Relaxed structures from a DFT study of H2 adsorbed on β-Si3N4(0001) with 6.0 F and 6.0 NH per nm²

They can include metastable forms and reference structures, such as a clean host or a free molecule. Learned potentials proposed many of the starting structures, and made any amorphous part.

A slab (F9H29N60Si45), relaxed in r2SCAN+rVV10 with the first 60 atoms held:
143
Lattice="13.1581 0 0 -6.5791 11.3953 0 0 0 25" pbc="T T F"
H 10.907 0.976 5
H 6.859 1.361 5
H 1.971 1.461 5
H 4.328 4.775 5
H 0.28 5.159 5
H 8.55 5.26 5
H -2.251 8.573 5
H 6.859 8.957 5
H 1.971 9.058 5
H 4.546 1.866 5.36
H -0.657 2.727 5.36
H 9.268 3.005 5.359
H -2.033 5.664 5.36
H 5.922 6.525 5.36
H 2.689 6.803 5.359
H 4.546 9.463 5.36
H -0.657 10.323 5.36
H -3.89 10.602 5.359
N 8.772 0 6.197
Si 10.487 0.212 6.197
Si 7.731 1.379 6.197
Si 1.52 2.207 6.197
N -0.203 2.392 6.197
N 4.609 2.426 6.197
N 8.752 2.779 6.197
N 2.193 3.798 6.197
Si 3.908 4.011 6.197
Si 1.152 5.177 6.197
Si 8.099 6.006 6.197
N -1.97 6.225 6.197
N 6.376 6.191 6.197
N 2.173 6.577 6.197
N -4.386 7.597 6.197
Si -2.672 7.809 6.197
Si 7.731 8.975 6.197
Si 1.52 9.804 6.197
N -0.203 9.989 6.197
N 4.609 10.023 6.197
N -4.406 10.375 6.197
N 4.386 0 7.649
N 10.985 1.02 7.649
N 1.97 1.372 7.649
N 6.782 1.406 7.649
Si 5.059 1.591 7.649
Si -1.152 2.42 7.649
Si 9.251 3.586 7.649
N -2.193 3.799 7.649
N 4.406 4.818 7.649
N 0.203 5.205 7.649
N 8.549 5.171 7.649
Si -1.52 5.389 7.649
Si 5.427 6.218 7.649
Si 2.672 7.384 7.649
N 4.386 7.597 7.649
N -2.173 8.617 7.649
N 1.97 8.969 7.649
N 6.782 9.003 7.649
Si 5.059 9.188 7.649
Si -1.152 10.017 7.649
Si -3.908 11.183 7.649
N 8.772 0 9.104
Si 10.488 0.202 9.092
Si 7.739 1.385 9.092
Si 1.51 2.211 9.092
N -0.218 2.387 9.104
N 4.621 2.416 9.104
N 8.755 2.794 9.104
N 2.193 3.798 9.104
Si 3.91 4 9.093
Si 1.16 5.184 9.092
Si 8.089 6.01 9.092
N -1.958 6.215 9.104
N 6.361 6.185 9.104
N 2.176 6.592 9.104
N -4.386 7.597 9.104
Si -2.669 7.799 9.092
Si 7.739 8.982 9.092
Si 1.51 9.808 9.092
N -0.218 9.984 9.104
N 4.621 10.013 9.104
N -4.403 10.391 9.104
N 10.949 1.029 10.536
N 1.994 1.398 10.536
N 6.793 1.372 10.536
N 4.371 4.827 10.537
N 0.214 5.17 10.536
N 8.574 5.197 10.536
N -2.208 8.626 10.536
N 1.995 8.995 10.536
N 6.793 8.969 10.536
Si 5.076 1.589 10.571
Si -1.163 2.407 10.57
Si 9.244 3.602 10.57
Si -1.503 5.388 10.571
Si 5.417 6.204 10.571
Si 2.665 7.4 10.571
Si 5.077 9.186 10.571
Si -1.162 10.003 10.571
Si -3.914 11.198 10.571
N 4.386 0 10.673
N -2.193 3.799 10.672
N 4.386 7.597 10.673
N -0.142 2.354 11.944
N 4.612 2.499 11.946
N 8.688 2.744 11.944
N 6.439 6.151 11.945
N -1.967 6.299 11.945
N 2.108 6.542 11.945
N -0.14 9.951 11.946
N 4.613 10.098 11.945
N -4.47 10.34 11.946
Si 10.465 0.231 11.981
Si 7.728 1.351 11.98
Si 1.545 2.218 11.981
Si 3.886 4.027 11.982
Si 1.148 5.148 11.981
Si 8.126 6.016 11.981
Si -2.694 7.828 11.981
Si 7.727 8.947 11.981
Si 1.547 9.815 11.981
N 8.773 0 12.133
N 2.193 3.798 12.134
N -4.386 7.597 12.133
H 4.63 1.974 12.812
H -0.608 2.592 12.811
H 9.125 3.03 12.812
H -1.939 5.777 12.812
H 5.972 6.386 12.813
H 2.548 6.826 12.812
H 4.641 9.576 12.812
H -0.607 10.193 12.812
H -4.023 10.619 12.81
F 10.925 1.073 13.254
F 6.773 1.33 13.256
F 2.038 1.397 13.256
F 4.344 4.871 13.255
F 0.188 5.125 13.254
F 8.625 5.197 13.254
F -2.234 8.67 13.254
F 6.767 8.924 13.254
F 2.047 8.996 13.254
H 4.098 1.181 14.97
H 4.841 1.189 14.997

A slab (F9H29N60Si45), relaxed in r2SCAN+rVV10 with the first 60 atoms held:
143
Lattice="13.1581 0 0 -6.5791 11.3953 0 0 0 25" pbc="T T F"
H 10.907 0.976 5
H 6.859 1.361 5
H 1.971 1.461 5
H 4.328 4.775 5
H 0.28 5.159 5
H 8.55 5.26 5
H -2.251 8.573 5
H 6.859 8.957 5
H 1.971 9.058 5
H 4.546 1.866 5.36
H -0.657 2.727 5.36
H 9.268 3.005 5.359
H -2.033 5.664 5.36
H 5.922 6.525 5.36
H 2.689 6.803 5.359
H 4.546 9.463 5.36
H -0.657 10.323 5.36
H -3.89 10.602 5.359
N 8.772 0 6.197
Si 10.487 0.212 6.197
Si 7.731 1.379 6.197
Si 1.52 2.207 6.197
N -0.203 2.392 6.197
N 4.609 2.426 6.197
N 8.752 2.779 6.197
N 2.193 3.798 6.197
Si 3.908 4.011 6.197
Si 1.152 5.177 6.197
Si 8.099 6.006 6.197
N -1.97 6.225 6.197
N 6.376 6.191 6.197
N 2.173 6.577 6.197
N -4.386 7.597 6.197
Si -2.672 7.809 6.197
Si 7.731 8.975 6.197
Si 1.52 9.804 6.197
N -0.203 9.989 6.197
N 4.609 10.023 6.197
N -4.406 10.375 6.197
N 4.386 0 7.649
N 10.985 1.02 7.649
N 1.97 1.372 7.649
N 6.782 1.406 7.649
Si 5.059 1.591 7.649
Si -1.152 2.42 7.649
Si 9.251 3.586 7.649
N -2.193 3.799 7.649
N 4.406 4.818 7.649
N 0.203 5.205 7.649
N 8.549 5.171 7.649
Si -1.52 5.389 7.649
Si 5.427 6.218 7.649
Si 2.672 7.384 7.649
N 4.386 7.597 7.649
N -2.173 8.617 7.649
N 1.97 8.969 7.649
N 6.782 9.003 7.649
Si 5.059 9.188 7.649
Si -1.152 10.017 7.649
Si -3.908 11.183 7.649
N 8.772 0 9.104
Si 10.489 0.202 9.093
Si 7.739 1.385 9.092
Si 1.51 2.211 9.092
N -0.219 2.387 9.104
N 4.621 2.416 9.104
N 8.755 2.794 9.104
N 2.193 3.799 9.104
Si 3.909 4.001 9.092
Si 1.159 5.184 9.092
Si 8.089 6.009 9.092
N -1.958 6.214 9.104
N 6.361 6.185 9.104
N 2.176 6.593 9.104
N -4.386 7.597 9.104
Si -2.67 7.799 9.092
Si 7.738 8.982 9.092
Si 1.51 9.807 9.092
N -0.218 9.984 9.104
N 4.621 10.013 9.104
N -4.404 10.391 9.104
N 10.95 1.027 10.537
N 1.995 1.399 10.536
N 6.793 1.371 10.536
N 4.371 4.827 10.536
N 0.214 5.171 10.537
N 8.574 5.197 10.536
N -2.209 8.626 10.536
N 1.993 8.994 10.537
N 6.792 8.968 10.537
Si 5.077 1.589 10.57
Si -1.162 2.406 10.571
Si 9.244 3.602 10.571
Si -1.503 5.387 10.571
Si 5.417 6.205 10.571
Si 2.665 7.4 10.571
Si 5.076 9.186 10.572
Si -1.163 10.004 10.57
Si -3.914 11.199 10.57
N 4.386 0.001 10.672
N -2.193 3.798 10.673
N 4.386 7.597 10.673
N -0.14 2.353 11.945
N 4.613 2.5 11.945
N 8.686 2.744 11.945
N 6.438 6.151 11.945
N -1.967 6.299 11.945
N 2.111 6.541 11.945
N -0.143 9.951 11.944
N 4.61 10.095 11.946
N -4.47 10.341 11.944
Si 10.464 0.229 11.982
Si 7.726 1.35 11.981
Si 1.547 2.218 11.981
Si 3.886 4.029 11.981
Si 1.148 5.149 11.981
Si 8.125 6.016 11.981
Si -2.694 7.827 11.981
Si 7.728 8.948 11.98
Si 1.543 9.815 11.98
N 8.771 -0.001 12.133
N 2.193 3.798 12.134
N -4.386 7.597 12.132
H 4.64 1.978 12.812
H -0.607 2.59 12.812
H 9.127 3.028 12.812
H -1.939 5.777 12.812
H 5.968 6.385 12.811
H 2.574 6.808 12.806
H 4.622 9.564 12.81
H -0.609 10.188 12.811
H -4.032 10.627 12.811
F 10.923 1.073 13.254
F 6.767 1.327 13.254
F 2.047 1.398 13.254
F 4.345 4.871 13.254
F 0.188 5.125 13.254
F 8.624 5.198 13.255
F -2.235 8.669 13.254
F 6.774 8.928 13.258
F 2.034 8.996 13.257
H 4.76 7.912 14.583
H 4.02 7.984 14.569

A slab (F9H29N60Si45), relaxed in r2SCAN+rVV10 with the first 60 atoms held:
143
Lattice="13.1581 0 0 -6.5791 11.3953 0 0 0 25" pbc="T T F"
H 10.907 0.976 5
H 6.859 1.361 5
H 1.971 1.461 5
H 4.328 4.775 5
H 0.28 5.159 5
H 8.55 5.26 5
H -2.251 8.573 5
H 6.859 8.957 5
H 1.971 9.058 5
H 4.546 1.866 5.36
H -0.657 2.727 5.36
H 9.268 3.005 5.359
H -2.033 5.664 5.36
H 5.922 6.525 5.36
H 2.689 6.803 5.359
H 4.546 9.463 5.36
H -0.657 10.323 5.36
H -3.89 10.602 5.359
N 8.772 0 6.197
Si 10.487 0.212 6.197
Si 7.731 1.379 6.197
Si 1.52 2.207 6.197
N -0.203 2.392 6.197
N 4.609 2.426 6.197
N 8.752 2.779 6.197
N 2.193 3.798 6.197
Si 3.908 4.011 6.197
Si 1.152 5.177 6.197
Si 8.099 6.006 6.197
N -1.97 6.225 6.197
N 6.376 6.191 6.197
N 2.173 6.577 6.197
N -4.386 7.597 6.197
Si -2.672 7.809 6.197
Si 7.731 8.975 6.197
Si 1.52 9.804 6.197
N -0.203 9.989 6.197
N 4.609 10.023 6.197
N -4.406 10.375 6.197
N 4.386 0 7.649
N 10.985 1.02 7.649
N 1.97 1.372 7.649
N 6.782 1.406 7.649
Si 5.059 1.591 7.649
Si -1.152 2.42 7.649
Si 9.251 3.586 7.649
N -2.193 3.799 7.649
N 4.406 4.818 7.649
N 0.203 5.205 7.649
N 8.549 5.171 7.649
Si -1.52 5.389 7.649
Si 5.427 6.218 7.649
Si 2.672 7.384 7.649
N 4.386 7.597 7.649
N -2.173 8.617 7.649
N 1.97 8.969 7.649
N 6.782 9.003 7.649
Si 5.059 9.188 7.649
Si -1.152 10.017 7.649
Si -3.908 11.183 7.649
N 8.772 0 9.104
Si 10.488 0.203 9.092
Si 7.739 1.385 9.092
Si 1.509 2.211 9.093
N -0.219 2.387 9.104
N 4.621 2.416 9.104
N 8.755 2.794 9.104
N 2.192 3.798 9.104
Si 3.909 4 9.092
Si 1.159 5.184 9.092
Si 8.089 6.009 9.092
N -1.958 6.214 9.104
N 6.361 6.185 9.104
N 2.176 6.592 9.104
N -4.386 7.597 9.104
Si -2.669 7.799 9.092
Si 7.739 8.982 9.092
Si 1.51 9.808 9.092
N -0.218 9.984 9.104
N 4.621 10.013 9.104
N -4.403 10.391 9.104
N 10.95 1.028 10.537
N 1.993 1.399 10.537
N 6.792 1.372 10.536
N 4.37 4.827 10.536
N 0.213 5.172 10.537
N 8.574 5.197 10.536
N -2.208 8.624 10.537
N 1.995 8.995 10.536
N 6.793 8.968 10.536
Si 5.076 1.589 10.571
Si -1.162 2.406 10.572
Si 9.244 3.602 10.57
Si -1.503 5.388 10.57
Si 5.417 6.204 10.57
Si 2.666 7.401 10.57
Si 5.077 9.185 10.57
Si -1.162 10.003 10.571
Si -3.915 11.199 10.571
N 4.386 0 10.673
N -2.193 3.799 10.672
N 4.387 7.596 10.671
N -0.142 2.355 11.947
N 4.612 2.501 11.945
N 8.687 2.744 11.945
N 6.438 6.151 11.945
N -1.97 6.297 11.945
N 2.11 6.543 11.944
N -0.141 9.949 11.945
N 4.611 10.095 11.944
N -4.472 10.341 11.945
Si 10.464 0.228 11.98
Si 7.727 1.351 11.981
Si 1.545 2.219 11.982
Si 3.885 4.029 11.981
Si 1.149 5.151 11.98
Si 8.125 6.016 11.981
Si -2.695 7.827 11.981
Si 7.726 8.947 11.981
Si 1.546 9.814 11.981
N 8.772 0 12.132
N 2.192 3.799 12.133
N -4.387 7.597 12.133
H 4.637 1.977 12.812
H -0.607 2.61 12.81
H 9.125 3.034 12.811
H -1.971 5.762 12.806
H 5.971 6.388 12.812
H 2.548 6.829 12.811
H 4.641 9.574 12.811
H -0.607 10.185 12.812
H -4.034 10.626 12.812
F 10.924 1.063 13.258
F 6.768 1.328 13.255
F 2.046 1.399 13.254
F 4.345 4.871 13.254
F 0.194 5.135 13.257
F 8.625 5.197 13.254
F -2.235 8.669 13.254
F 6.766 8.924 13.254
F 2.046 8.995 13.254
H 11.018 3.327 14.574
H -1.707 3.932 14.562
